Relaxed surfaces of Cd2GeO4 (Pnma)

Miller indices refer to the conventional cell with roughly a = 11.1 Å, b = 6.6 Å, c = 5.2 Å. A slab's termination, or an adsorbate's site, needn't be the most stable one. Unless it was free, the lattice is the bulk crystal's, which may come from another functional.

A (100) slab (8 Cd, 4 Ge and 16 O atoms), relaxed in r2SCAN:
28
Lattice="5.22 0 0 0 6.5967 0 0 0 24.8807" pbc="T T F"
Cd 4.859 4.948 7.659
O 4.12 0.254 7.755
O 4.12 3.045 7.755
Ge 4.886 1.649 8.501
O 1.38 1.649 8.673
O 1.186 4.948 9.198
Cd 2.602 0.053 9.654
Cd 2.602 3.245 9.654
O 4.113 1.649 10.136
O 3.868 4.948 10.665
Ge 0.383 4.948 10.819
O 1.169 3.557 11.564
O 1.169 6.338 11.564
Cd 0.08 1.649 12.067
Cd 2.69 4.948 12.814
O 3.779 0.259 13.317
O 3.779 3.039 13.317
Ge 2.993 1.649 14.062
O 1.258 1.649 14.216
O 1.503 4.948 14.745
Cd 5.212 3.352 15.226
Cd 5.212 6.543 15.226
O 3.796 1.649 15.683
O 3.99 4.948 16.208
Ge 2.276 4.948 16.38
O 1.51 3.552 17.125
O 1.51 6.343 17.125
Cd 2.249 1.649 17.222

A (100) slab (16 Cd, 8 Ge and 32 O atoms), relaxed in r2SCAN with the first 34 atoms held:
56
Lattice="5.22 0 0 0 6.5967 0 0 0 36.0598" pbc="T T F"
O 1.148 3.555 11.493
O 1.148 6.34 11.493
Cd 0.061 1.649 12.101
Cd 2.671 4.948 12.78
O 3.758 0.257 13.388
O 3.758 3.041 13.388
Ge 2.96 1.649 14.136
O 1.217 1.649 14.159
O 1.511 4.948 14.709
Cd 0 0 15.235
Cd 0 3.298 15.235
O 3.709 1.649 15.762
Ge 2.26 4.948 16.334
O 4.003 4.948 16.311
O 1.462 3.555 17.082
O 1.462 6.34 17.082
Cd 2.549 1.649 17.691
Cd 5.159 4.948 18.369
O 4.072 0.257 18.978
O 4.072 3.041 18.978
O 1.393 1.649 19.749
Ge 4.87 1.649 19.725
O 1.099 4.948 20.298
Cd 2.61 0 20.825
Cd 2.61 3.298 20.825
O 4.121 1.649 21.351
Ge 0.35 4.948 21.924
O 3.827 4.948 21.9
O 1.148 3.555 22.672
O 1.148 6.34 22.672
Cd 0.061 1.649 23.28
Cd 2.671 4.948 23.959
O 3.758 0.257 24.567
O 3.758 3.041 24.567
Cd 4.826 4.948 7.612
O 4.095 0.256 7.754
O 4.095 3.043 7.754
Ge 4.87 1.649 8.501
O 1.366 1.649 8.632
O 1.158 4.948 9.141
Cd 2.582 0.056 9.624
Cd 2.582 3.242 9.624
O 4.105 1.649 10.139
O 3.839 4.948 10.655
Ge 0.359 4.948 10.761
Ge 2.968 1.649 25.299
O 1.229 1.649 25.405
O 1.495 4.948 25.92
Cd 5.192 3.355 26.436
Cd 5.192 6.54 26.436
O 3.768 1.649 26.919
O 3.976 4.948 27.428
Ge 2.26 4.948 27.559
O 1.485 3.554 28.305
O 1.485 6.341 28.305
Cd 2.216 1.649 28.448
